Relaxed structures: NbC on BeTe(110)

The contact is strained to fit the semiconductor's face, in one or more orientations, and the learned potential PET-MAD chose the terminations. DFT then relaxed each cell, with the semiconductor's middle held.

A periodic cell with two interfaces (Be50C50Nb60Te56), relaxed in r2SCAN:
216
Lattice="0 5.6602 0 -16.0094 0 0 6.7911 1.0186 43.151" pbc="T T T"
Be -14.008 2.83 0
Be -10.006 2.83 0
Be -6.003 2.83 0
Be -2.001 2.83 0
Te -12.007 4.245 0
Te -8.005 4.245 0
Te -4.002 4.245 0
Te 0 4.245 0
Te -14.008 1.415 2.001
Te -10.006 1.415 2.001
Te -6.003 1.415 2.001
Te -2.001 1.415 2.001
Be -12.007 5.66 2.001
Be -8.005 5.66 2.001
Be -4.002 5.66 2.001
Be 0 5.66 2.001
Be -14.008 2.83 4.002
Be -10.006 2.83 4.002
Be -6.003 2.83 4.002
Be -2.001 2.83 4.002
Te -12.007 4.245 4.002
Te -8.005 4.245 4.002
Te -4.002 4.245 4.002
Te 0 4.245 4.002
Te -14.008 1.415 6.003
Te -10.006 1.415 6.003
Te -6.003 1.415 6.003
Te -2.001 1.415 6.003
Be -12.007 5.66 6.003
Be -8.005 5.66 6.003
Be -4.002 5.66 6.003
Be 0 5.66 6.003
Be -14.011 2.913 7.947
Be -9.989 2.783 8.047
Be -6.005 2.772 8.044
Be -2.022 2.783 8.046
Te -11.989 4.248 7.99
Te -8.003 4.203 7.987
Te -4.007 4.203 7.987
Te -0.024 4.251 7.991
Be -11.988 5.833 9.806
Be -8.017 5.757 9.829
Be -3.997 5.76 9.825
Be -0.027 5.835 9.807
Te -14.012 1.554 9.97
Te -6.007 1.389 10.056
Te -10.003 1.46 10.109
Te -2.013 1.463 10.109
Te -7.884 4.17 12.106
Te -4.134 4.17 12.106
Te -12.204 4.703 12.086
Te 0.178 4.701 12.084
Be -14.016 2.58 12.211
Nb -6.006 3.165 14.179
Nb 1.994 5.824 14.178
Nb -12.432 3.018 14.319
Nb 0.41 3.017 14.318
Nb -9.21 3.062 14.298
Nb -2.806 3.056 14.299
Nb -10.867 5.847 14.289
Nb -1.155 5.848 14.287
Nb -7.606 5.881 14.318
Nb -4.412 5.881 14.313
C -9.221 1.152 15.337
C -6.012 1.214 15.312
C -2.8 1.151 15.345
C -12.403 1.115 15.396
C 0.385 1.114 15.394
C -10.806 4.008 15.402
C -7.615 4.024 15.415
C -4.402 4.027 15.413
C -1.215 4.005 15.399
C 1.996 3.961 15.398
Nb 1.996 2.044 16.68
Nb -10.795 2.122 16.697
Nb -7.6 2.133 16.67
Nb -4.422 2.132 16.665
Nb -1.223 2.114 16.7
Nb -12.427 4.915 16.706
Nb 0.405 4.91 16.7
Nb -9.23 4.968 16.715
Nb -6.009 4.972 16.715
Nb -2.786 4.968 16.709
C -12.416 3.034 18
C 0.396 3.029 18.002
C -9.212 3.06 17.989
C -6.011 3.069 17.979
C -2.807 3.052 17.992
C -10.819 5.879 17.995
C -7.607 5.895 17.996
C -4.411 5.89 17.99
C -1.203 5.876 17.994
C 1.996 5.86 17.989
Nb -12.406 1.14 19.297
Nb -9.202 1.142 19.29
Nb -2.83 1.137 19.294
Nb 0.392 1.13 19.295
Nb -6.007 1.179 19.284
Nb -10.811 3.981 19.313
Nb -7.619 3.98 19.29
Nb -4.392 3.965 19.305
Nb -1.207 3.982 19.306
Nb 1.988 3.967 19.305
C -6.013 4.945 20.546
C -10.805 2.106 20.564
C -7.613 2.116 20.559
C -4.416 2.103 20.553
C -1.209 2.101 20.569
C 1.998 2.087 20.553
C -12.416 4.929 20.553
C -2.805 4.937 20.556
C 0.395 4.925 20.551
C -9.213 4.955 20.558
Nb -12.427 3.053 21.822
Nb -9.214 3.096 21.824
Nb -5.999 3.061 21.824
Nb -2.825 3.069 21.813
Nb 0.413 3.063 21.826
Nb -10.822 5.902 21.821
Nb -7.612 5.908 21.82
Nb -4.4 5.914 21.8
Nb -1.204 5.863 21.808
Nb 1.99 5.887 21.805
C 0.388 1.145 23.12
C -9.213 1.179 23.125
C -6.013 1.167 23.121
C -2.804 1.15 23.12
C 3.599 1.16 23.125
C -10.813 4.007 23.118
C -7.61 4.013 23.115
C -4.409 3.986 23.12
C -1.208 3.975 23.126
C 1.992 3.975 23.129
Nb -10.789 2.124 24.413
Nb -7.629 2.128 24.41
Nb -4.426 2.065 24.419
Nb -1.209 2.104 24.408
Nb 2.008 2.061 24.416
Nb -5.991 4.923 24.393
Nb -2.807 4.916 24.432
Nb 0.39 4.912 24.436
Nb 3.574 4.919 24.392
Nb -9.209 4.976 24.458
C -6.017 3.026 25.729
C -2.804 3.027 25.701
C 0.387 3.025 25.701
C 3.603 3.022 25.73
C -1.208 5.845 25.698
C -10.828 5.942 25.718
C -7.597 5.945 25.721
C -9.208 3.07 25.762
C -4.378 5.855 25.772
C 1.962 5.853 25.778
Nb -6.021 1.137 26.827
Nb 3.606 1.132 26.826
Nb -2.753 1.162 26.825
Nb 0.334 1.16 26.827
Nb -10.831 4.017 26.783
Nb -7.591 4.016 26.788
Nb -4.387 3.96 26.812
Nb 1.97 3.953 26.818
Nb -9.212 1.255 26.911
Nb -1.208 3.943 26.951
Be -1.212 0.976 29.018
Te -11.074 2.305 28.989
Te -7.352 2.3 28.992
Te -3.04 2.897 29.056
Te 0.62 2.894 29.059
Te -5.229 5.342 31.034
Te 2.804 5.34 31.036
Te -9.216 5.247 31.087
Te -1.213 5.452 31.187
Be -3.236 4.06 31.332
Be 0.81 4.059 31.334
Be -7.204 3.986 31.356
Be 4.781 3.986 31.357
Be -9.217 0.947 33.111
Be -5.228 0.996 33.099
Be 2.803 0.995 33.1
Be -1.213 1.133 33.216
Te -7.229 2.394 33.155
Te 4.803 2.395 33.156
Te -3.233 2.474 33.154
Te 0.808 2.473 33.155
Be -7.214 3.843 35.147
Be 4.788 3.843 35.147
Te -5.218 5.278 35.138
Te -1.213 5.281 35.144
Te 2.792 5.277 35.138
Be -3.227 3.871 35.167
Be 0.8 3.871 35.167
Te -9.217 5.249 35.154
Be -9.218 1.019 37.148
Be -5.216 1.019 37.148
Be -1.214 1.019 37.148
Be 2.789 1.019 37.148
Te -7.217 2.434 37.148
Te -3.215 2.434 37.148
Te 0.788 2.434 37.148
Te 4.79 2.434 37.148
Be -7.217 3.849 39.149
Be -3.215 3.849 39.149
Be 0.788 3.849 39.149
Be 4.79 3.849 39.149
Te -9.218 5.264 39.149
Te -5.216 5.264 39.149
Te -1.214 5.264 39.149
Te 2.789 5.264 39.149
Be -9.218 1.019 41.15
Be -5.216 1.019 41.15
Be -1.214 1.019 41.15
Be 2.789 1.019 41.15
Te -7.217 2.434 41.15
Te -3.215 2.434 41.15
Te 0.788 2.434 41.15
Te 4.79 2.434 41.15

A periodic cell with two interfaces (Be56C48Nb54Te56), relaxed in r2SCAN:
214
Lattice="8.0047 5.6602 0 -8.0047 5.6602 0 -6.1326 0.3514 41.286" pbc="T T T"
Be -2.001 2.83 0
Be 2.001 2.83 0
Te -4.002 4.245 0
Te 0 4.245 0
Te 4.002 4.245 0
Be -2.001 8.49 0
Be 2.001 8.49 0
Te 0 9.905 0
Te -2.001 1.415 2.001
Be -8.005 5.66 2.001
Be -4.002 5.66 2.001
Be 0 5.66 2.001
Be 4.002 5.66 2.001
Te -6.004 7.075 2.001
Te -2.001 7.075 2.001
Te 2.001 7.075 2.001
Be -2.001 2.83 4.002
Be 2.001 2.83 4.002
Te -4.002 4.245 4.002
Te 0 4.245 4.002
Te 4.002 4.245 4.002
Be -2.001 8.49 4.002
Be 2.001 8.49 4.002
Te 0 9.905 4.002
Te -2.001 1.415 6.003
Be -8.005 5.66 6.003
Be -4.002 5.66 6.003
Be 0 5.66 6.003
Be 4.002 5.66 6.003
Te -6.004 7.075 6.003
Te -2.001 7.075 6.003
Te 2.001 7.075 6.003
Te 4.032 4.25 7.943
Be -1.996 2.843 8.047
Be 2.026 2.807 8.036
Te -4.041 4.206 8.001
Te 0.026 4.21 7.966
Be -2.012 8.468 8.026
Be 1.98 8.469 8.023
Te -0.019 9.899 7.965
Be -7.944 5.699 9.925
Be 0.057 5.66 9.872
Be 4.136 5.754 9.859
Be -4.14 5.623 9.956
Te -2.047 6.877 9.992
Te 2.079 7.026 10.037
Te -6.04 7.143 10.094
Te -1.927 1.542 10.158
Te -3.786 9.711 11.531
Te -0.03 9.63 11.581
Te -0.011 4.652 12.12
Te -4.369 4.49 12.256
Be -2.6 7.639 12.259
Be 1.828 8.183 12.27
Be -1.714 2.806 12.376
Be 2.224 3.189 12.38
C -2.738 7.032 13.925
C 1.688 7.627 13.965
C -1.853 2.579 14.067
C -5.452 8.855 14.138
Nb -6.892 4.252 14.25
C 4.332 5.786 14.244
C -7.224 6.376 14.157
Nb -4.065 2.21 14.281
Nb 0.368 2.747 14.319
Nb -2.271 4.808 14.251
Nb 2.246 5.4 14.283
Nb -5.002 6.762 14.25
Nb -0.546 7.426 14.288
C -1.002 9.527 14.301
Nb -9.436 6.029 14.37
Nb -3.198 9.268 14.354
C -2.31 4.813 16.349
Nb -2.786 6.968 16.348
Nb 1.691 7.655 16.346
C -4.086 2.296 16.367
Nb -1.856 2.659 16.378
C 0.345 2.904 16.416
C -6.764 4.173 16.408
C 2.133 5.44 16.373
C -9.434 6.068 16.418
C -4.971 6.694 16.356
C -0.543 7.318 16.372
Nb -5.464 8.884 16.433
Nb -4.577 4.481 16.466
Nb -0.059 5.145 16.467
Nb 4.314 5.772 16.495
Nb -7.158 6.358 16.466
C -3.207 9.205 16.452
Nb -0.951 9.486 16.497
Nb -4.092 2.291 18.61
C -1.877 2.607 18.647
Nb 0.33 2.911 18.63
Nb -6.76 4.171 18.62
C -4.536 4.493 18.621
Nb -2.316 4.799 18.575
C -0.095 5.119 18.626
Nb 2.125 5.434 18.593
Nb -9.44 6.067 18.627
Nb -4.963 6.702 18.625
C -2.762 7.004 18.623
Nb -0.542 7.318 18.61
C 1.686 7.634 18.641
Nb -3.201 9.214 18.623
C 4.346 5.758 18.689
C -7.211 6.381 18.675
C -5.434 8.89 18.672
C -0.981 9.517 18.686
C -4.101 2.294 20.873
Nb -1.894 2.616 20.929
C 0.346 2.922 20.891
C -6.766 4.173 20.861
Nb -4.526 4.496 20.901
C -2.318 4.803 20.851
Nb -0.111 5.111 20.914
C 2.121 5.434 20.869
Nb 4.354 5.751 20.902
C -9.432 6.06 20.86
Nb -7.225 6.371 20.901
C -4.987 6.687 20.865
Nb -2.755 6.99 20.902
C -0.533 7.313 20.866
Nb 1.692 7.623 20.914
Nb -5.423 8.904 20.916
C -3.21 9.211 20.859
Nb -0.99 9.514 20.901
Nb -4.115 2.278 23.04
Nb -5.044 6.696 23.029
Nb -0.518 7.335 23.031
C -1.874 2.612 23.127
Nb 0.402 2.908 23.05
Nb -6.758 4.173 23.126
C -4.529 4.492 23.132
Nb -2.304 4.846 23.136
C -0.097 5.116 23.135
Nb 2.103 5.435 23.149
C 4.361 5.742 23.14
Nb -9.395 6.072 23.101
C -7.215 6.36 23.13
C -2.772 7.005 23.08
C 1.687 7.626 23.137
Nb -3.236 9.172 23.063
C -0.99 9.528 23.106
C -5.427 8.893 23.181
Nb -1.917 2.639 25.183
Nb -4.477 4.417 25.183
Nb -0.112 5.099 25.221
Nb -2.722 7.087 25.152
Nb 1.656 7.661 25.225
Nb -1.02 9.513 25.204
Nb -3.577 11.302 25.215
C -9.436 6.037 25.342
Nb -7.299 6.302 25.252
Nb -5.369 8.925 25.309
C -3.226 9.252 25.327
C -6.688 4.216 25.382
C 2.158 5.419 25.422
C -2.33 4.851 25.465
Be -7.116 4.491 27.028
Be -9.098 5.706 27.032
Te -7.771 8.454 27.022
Be -2.406 5.467 27.101
Be 2.361 5.781 27.07
Te -4.124 2.141 27.177
Te -0.491 7.452 27.2
Te -4.464 7.085 27.451
Te -10.083 4.689 29.168
Be -4.082 8.838 29.217
Te -6.234 4.4 29.31
Te -2.146 4.577 29.341
Te 2.018 4.761 29.307
Be -8.261 3.076 29.407
Be -4.141 3.16 29.407
Be -0.009 3.382 29.359
Be -10.098 6.021 31.243
Be -6.144 6.014 31.226
Te -8.095 7.459 31.222
Be -2.168 6.012 31.322
Be 1.92 6.066 31.344
Te -4.129 7.448 31.264
Te -4.088 1.765 31.35
Te -0.162 7.365 31.354
Be -8.131 3.187 33.298
Be -4.124 3.198 33.314
Te -10.118 4.605 33.258
Te -6.128 4.609 33.256
Te -2.13 4.585 33.298
Be -8.122 8.836 33.274
Be -4.121 8.841 33.282
Te -6.121 10.251 33.287
Te -4.131 1.766 35.283
Be -10.135 6.012 35.283
Be -6.133 6.012 35.283
Be -2.13 6.012 35.283
Be 1.872 6.012 35.283
Te -8.134 7.427 35.283
Te -4.131 7.427 35.283
Te -0.129 7.427 35.283
Be -8.134 3.181 37.284
Be -4.131 3.181 37.284
Te -10.135 4.596 37.284
Te -6.133 4.596 37.284
Te -2.13 4.596 37.284
Be -8.134 8.842 37.284
Be -4.131 8.842 37.284
Te -6.133 10.257 37.284
Te -4.131 1.766 39.285
Be -10.135 6.012 39.285
Be -6.133 6.012 39.285
Be -2.13 6.012 39.285
Be 1.872 6.012 39.285
Te -8.134 7.427 39.285
Te -4.131 7.427 39.285
Te -0.129 7.427 39.285

A periodic cell with two interfaces (Be25C24Nb28Te28), relaxed in r2SCAN:
105
Lattice="0 5.6602 0 -8.0047 0 0 1.7582 -2.577 42.9598" pbc="T T T"
Be -6.003 2.83 0
Be -2.001 2.83 0
Te -4.002 4.245 0
Te 0 4.245 0
Be -4.002 0 2.001
Be 0 0 2.001
Te -6.003 1.415 2.001
Te -2.001 1.415 2.001
Be -6.004 2.83 4.002
Be -2.001 2.83 4.002
Te -4.002 4.245 4.002
Te 0 4.245 4.002
Be -4.002 0 6.003
Be 0 0 6.003
Te -6.004 1.415 6.003
Te -2.001 1.415 6.003
Te -3.987 4.206 7.902
Be -6.009 2.828 8.028
Be -1.973 2.811 8.042
Te 0.006 4.249 8.048
Be -3.988 0.15 9.68
Be 0.024 -0.021 10.07
Te -6.004 1.442 10.078
Te -1.986 1.428 10.102
Te -4.071 4.282 11.528
Te -0.009 4.531 12.379
Nb -4.14 1.581 12.622
Be -2.118 3.564 12.748
C -5.447 0.735 14.017
C -2.787 2.526 13.982
Nb -1.536 0.761 14.148
Nb -6.651 2.487 14.147
Nb -4.154 4.557 14.243
C -0.11 1.662 15.48
C -2.765 -0.22 15.582
Nb -6.663 -0.134 15.622
Nb -4.106 1.693 15.616
C -5.496 3.535 15.573
Nb -1.569 3.463 15.63
Nb -1.391 0.654 17.124
Nb -6.873 2.674 17.136
C -0.128 4.487 17.137
C -5.475 0.704 17.163
C -2.771 2.625 17.16
Nb -4.137 4.479 17.188
C -2.781 -0.228 18.7
Nb -4.117 1.664 18.67
C -0.115 1.658 18.718
C -5.467 3.539 18.702
Nb -1.473 3.538 18.745
Nb -6.81 -0.221 18.754
Nb -4.141 -1.174 20.308
C -0.134 -1.173 20.298
C -5.456 0.711 20.27
Nb -1.452 0.727 20.273
Nb -6.771 2.6 20.267
C -2.801 2.606 20.267
C -2.792 -0.233 21.843
Nb -4.127 1.666 21.793
C -0.124 1.654 21.84
Nb -1.474 3.538 21.832
C -5.469 3.552 21.842
Nb -6.805 -0.231 21.864
C -0.154 -1.182 23.387
C -5.423 0.728 23.405
Nb -6.767 2.565 23.423
C -2.813 2.606 23.422
Nb -4.139 -1.175 23.48
Nb -1.486 0.757 23.47
Nb -6.845 -0.217 24.847
Nb -4.11 1.634 24.814
Nb -1.371 3.587 24.843
C -2.807 -0.269 25.031
C -0.146 1.678 25.005
C -5.437 3.566 25.027
Nb -6.872 2.743 26.419
C -0.081 -1.188 26.482
Nb -4.243 -1.016 26.529
Nb -1.345 0.497 26.477
Be -6.868 -0.052 27.34
Te -3.769 1.799 27.591
Be -0.346 -1.672 28.143
Te -0.049 1.624 28.787
Te -2.469 -0.956 28.889
Te -5.887 -1.396 28.962
Te -4.246 -1.075 32.826
Te -0.242 -1.084 32.804
Be -6.246 3.454 33.433
Be -2.244 3.455 33.427
Be -4.245 0.226 34.91
Be -0.243 0.219 34.9
Te -6.249 1.643 34.964
Te -2.241 1.644 34.962
Te -4.245 -1.162 36.956
Te -0.243 -1.162 36.956
Be -6.247 3.083 36.956
Be -2.244 3.083 36.956
Be -4.245 0.253 38.957
Be -0.243 0.253 38.957
Te -6.247 1.668 38.957
Te -2.244 1.668 38.957
Te -4.245 -1.162 40.959
Te -0.243 -1.162 40.959
Be -6.247 3.083 40.959
Be -2.244 3.083 40.959

A periodic cell with two interfaces (Be50C55Nb66Te58), relaxed in r2SCAN:
229
Lattice="8.0047 0 0 0 11.3204 0 3.9333 1.7072 46.1007" pbc="T T T"
Be 2.001 2.83 0
Be 6.003 2.83 0
Te 0 4.245 0
Te 4.002 4.245 0
Be 2.001 8.49 0
Be 6.003 8.49 0
Te 0 9.905 0
Te 4.002 9.905 0
Te 2.001 1.415 2.001
Te 6.003 1.415 2.001
Be 4.002 5.66 2.001
Be 8.005 5.66 2.001
Te 2.001 7.075 2.001
Te 6.003 7.075 2.001
Be 4.002 11.32 2.001
Be 8.005 11.32 2.001
Be 2.001 2.83 4.002
Be 6.003 2.83 4.002
Te 4.002 4.245 4.002
Te 8.005 4.245 4.002
Be 2.001 8.49 4.002
Be 6.003 8.49 4.002
Te 4.002 9.905 4.002
Te 8.005 9.905 4.002
Te 2.001 1.415 6.003
Te 6.004 1.415 6.003
Be 4.002 5.66 6.003
Be 8.005 5.66 6.003
Te 2.001 7.075 6.003
Te 6.004 7.075 6.003
Be 4.002 11.32 6.003
Be 8.005 11.32 6.003
Te 4.005 4.213 7.987
Te 8.006 4.212 7.984
Te 4.008 9.886 8.003
Te 8.008 9.882 8.001
Be 1.999 2.795 8.052
Be 6.004 2.788 8.068
Be 2.009 8.463 8.061
Be 6.009 8.458 8.059
Be 3.996 0.379 9.546
Be 7.997 0.369 9.544
Be 4.018 6.019 9.527
Be 8.026 6.013 9.528
Te 1.989 1.508 10.135
Te 2.018 7.149 10.148
Te 6.026 7.135 10.134
Te 6.001 1.496 10.161
Te 4.713 4.081 13.604
Te 8.82 4.665 13.588
Te 3.561 0.685 13.685
Te 4.394 8.262 13.667
Te 7.713 9.834 13.681
Be 2.886 5.975 14.021
Nb 1.958 1.14 15.946
Nb 4.811 2.188 15.858
Nb 7.784 3.23 15.912
Nb 2.7 4.263 15.899
Nb 8.503 6.277 15.93
Nb 6.287 8.357 15.894
Nb 4.101 10.401 15.897
Nb 7.057 11.447 15.918
Nb 5.546 5.278 15.956
Nb 3.372 7.349 16.044
Nb 9.215 9.36 15.952
C 8.221 1.506 17.08
C 3.144 2.512 17.089
C 6.062 3.581 17.08
C 8.95 4.585 17.11
C 6.776 6.643 17.089
C 7.513 9.745 17.118
C 2.407 10.753 17.1
C 5.322 11.763 17.074
C 3.873 5.604 17.168
C 1.661 7.661 17.165
C 4.63 8.709 17.158
Nb 3.616 0.798 18.428
Nb 6.513 1.835 18.404
Nb 9.422 2.861 18.422
Nb 4.341 3.875 18.445
Nb 7.972 8.004 18.44
Nb 5.798 10.071 18.432
Nb 8.711 11.116 18.444
Nb 7.255 4.939 18.455
Nb 2.152 5.936 18.457
Nb 5.087 6.983 18.474
Nb 2.886 9.052 18.473
C 1.9 1.146 19.772
C 4.803 2.167 19.772
C 7.712 3.203 19.762
C 2.622 4.223 19.781
C 5.524 5.252 19.778
C 8.434 6.285 19.782
C 3.347 7.319 19.793
C 6.253 8.359 19.782
C 9.161 9.381 19.78
C 4.076 10.414 19.78
C 6.989 11.448 19.769
Nb 8.183 1.497 21.131
Nb 3.082 2.521 21.132
Nb 6.003 3.547 21.138
Nb 8.908 4.578 21.145
Nb 9.627 7.657 21.146
Nb 4.545 8.697 21.145
Nb 7.452 9.717 21.142
Nb 5.271 11.783 21.133
Nb 3.825 5.603 21.152
Nb 6.726 6.641 21.159
Nb 2.357 10.755 21.152
C 6.466 1.825 22.424
C 9.379 2.852 22.424
C 4.285 3.875 22.427
C 7.193 4.911 22.43
C 2.104 5.939 22.431
C 5.008 6.97 22.433
C 7.921 7.998 22.436
C 2.825 9.027 22.426
C 5.736 10.055 22.425
C 8.651 11.09 22.424
C 3.558 12.113 22.42
Nb 9.845 1.126 23.714
Nb 4.752 2.163 23.709
Nb 7.664 3.182 23.703
Nb 2.564 4.211 23.706
Nb 5.479 5.244 23.723
Nb 8.389 6.273 23.718
Nb 3.296 7.306 23.721
Nb 6.208 8.329 23.716
Nb 9.111 9.36 23.708
Nb 4.029 10.389 23.713
Nb 6.935 11.413 23.704
C 8.136 1.468 25.071
C 3.036 2.5 25.073
C 5.95 3.53 25.073
C 8.86 4.562 25.082
C 3.763 5.59 25.084
C 6.675 6.617 25.09
C 9.584 7.639 25.079
C 4.496 8.668 25.081
C 7.404 9.705 25.079
C 2.304 10.723 25.07
C 5.229 11.769 25.07
Nb 6.426 1.809 26.387
Nb 9.322 2.847 26.403
Nb 4.215 3.85 26.407
Nb 7.132 4.889 26.427
Nb 10.059 5.916 26.429
Nb 4.954 6.976 26.433
Nb 7.885 7.991 26.424
Nb 2.761 9.006 26.392
Nb 5.671 10.029 26.4
Nb 8.601 11.083 26.419
Nb 3.497 12.092 26.392
C 9.804 1.129 27.744
C 4.703 2.121 27.703
C 5.415 5.254 27.721
C 8.322 6.272 27.732
C 3.966 10.352 27.734
C 6.882 11.412 27.733
C 7.633 3.186 27.758
C 2.517 4.188 27.774
C 3.255 7.286 27.772
C 6.168 8.346 27.757
C 9.075 9.337 27.754
Nb 2.969 2.463 28.91
Nb 5.887 3.487 28.893
Nb 8.809 4.566 28.934
Nb 3.756 5.553 28.929
Nb 9.553 7.618 28.949
Nb 7.353 9.693 28.928
Nb 10.272 10.675 28.897
Nb 5.188 11.766 28.867
Nb 8.081 1.51 28.958
Nb 6.639 6.625 29.014
Nb 4.405 8.663 28.975
Te 6.089 1.597 31.111
Te 5.444 5.081 31.122
Te 9.522 2.965 31.199
Te 6.277 8.643 31.237
Te 10.384 9.059 31.193
Be 7.848 6.535 31.258
Te 7.964 5.986 33.851
Te 7.969 11.624 34.008
Te 3.944 11.679 33.99
Te 3.884 6.122 34.07
Be 5.879 4.881 34.425
Be 9.97 4.812 34.463
Be 5.94 10.52 34.545
Be 9.978 10.478 34.504
Be 3.946 1.679 36.035
Be 7.942 1.669 36.028
Be 7.946 7.382 36.009
Te 5.945 3.12 36.05
Te 9.938 3.097 36.092
Be 3.913 7.349 36.145
Te 5.93 8.745 36.12
Te 9.941 8.763 36.137
Te 7.937 5.953 38.042
Be 5.94 4.525 38.089
Be 9.938 4.529 38.101
Te 3.938 5.937 38.122
Be 5.947 10.201 38.115
Be 9.929 10.217 38.121
Te 3.942 11.62 38.086
Te 7.933 11.633 38.09
Be 3.933 1.707 40.097
Be 7.936 1.707 40.097
Te 5.934 3.122 40.097
Te 9.937 3.122 40.097
Be 3.933 7.367 40.097
Be 7.936 7.367 40.097
Te 5.934 8.782 40.097
Te 9.937 8.782 40.097
Be 5.934 4.537 42.098
Be 9.937 4.537 42.098
Te 3.933 5.952 42.098
Te 7.936 5.952 42.098
Be 5.934 10.198 42.098
Be 9.937 10.198 42.098
Te 3.933 11.613 42.098
Te 7.936 11.613 42.098
Be 3.933 1.707 44.099
Be 7.936 1.707 44.099
Te 5.934 3.122 44.099
Te 9.937 3.122 44.099
Be 3.933 7.367 44.099
Be 7.936 7.367 44.099
Te 5.934 8.782 44.099
Te 9.937 8.782 44.099
